Relaxed crystal structures

ScHf3 (P63/mmc), relaxed in r2SCAN:
{"group": "P6_3/mmc", "cell": {"a": 6.435, "c": 5.048}, "sites": [["Hf", "6h", 0.8334, 0.6668, 0.25], ["Sc", "2c", "1/3", "2/3", 0.25]]}

Hf3Mn (Cmcm), relaxed in r2SCAN:
{"group": "Cmcm", "cell": {"a": 3.153, "b": 11.29, "c": 9.117}, "sites": [["Hf", "4c", 0, 0.4559, 0.25], ["Hf", "8f", 0, 0.1313, 0.0381], ["Mn", "4c", 0, 0.7424, 0.25]]}

Hf3V (Cmcm), relaxed in r2SCAN:
{"group": "Cmcm", "cell": {"a": 6.511, "b": 10.411, "c": 4.872}, "sites": [["Hf", "4c", 0, 0.1647, 0.25], ["Hf", "8g", 0.2482, 0.4033, 0.25], ["V", "4c", 0, 0.6498, 0.25]]}

Hf3Mo (R-3m), relaxed in r2SCAN:
{"group": "R-3m", "cell": {"a": 9.603, "c": 2.99}, "sites": [["Hf", "9e", 0.5, 0, 0], ["Mo", "3a", 0, 0, 0]]}

Hf3Mo (Fm-3m), relaxed in r2SCAN:
{"group": "Fm-3m", "cell": {"a": 6.847}, "sites": [["Mo", "4a", 0, 0, 0], ["Hf", "4b", 0.5, 0.5, 0.5], ["Hf", "8c", 0.25, 0.25, 0.25]]}

Hf3Ti (P-6m2), relaxed in r2SCAN:
{"group": "P-6m2", "cell": {"a": 9.754, "c": 3.053}, "sites": [["Hf", "1a", 0, 0, 0], ["Hf", "3j", 0.498, 0.502, 0], ["Hf", "1d", "1/3", "2/3", 0.5], ["Hf", "1f", "2/3", "1/3", 0.5], ["Hf", "3k", 0.8354, 0.1646, 0.5], ["Ti", "3k", 0.1666, 0.8334, 0.5]]}

Hf3Co (Cmcm), relaxed in r2SCAN:
{"group": "Cmcm", "cell": {"a": 3.185, "b": 10.805, "c": 8.915}, "sites": [["Hf", "4c", 0, 0.4237, 0.25], ["Hf", "8f", 0, 0.1341, 0.0572], ["Co", "4c", 0, 0.7321, 0.25]]}

Hf3Sn (P63/mmc), relaxed in r2SCAN:
{"group": "P6_3/mmc", "cell": {"a": 6.248, "c": 5.079}, "sites": [["Hf", "6h", 0.8334, 0.6668, 0.25], ["Sn", "2c", "1/3", "2/3", 0.25]]}

Hf3V (P63/mmc), relaxed in PBEsol:
{"group": "P6_3/mmc", "cell": {"a": 6.181, "c": 4.751}, "sites": [["Hf", "6h", 0.827, 0.654, 0.25], ["V", "2c", "1/3", "2/3", 0.25]]}
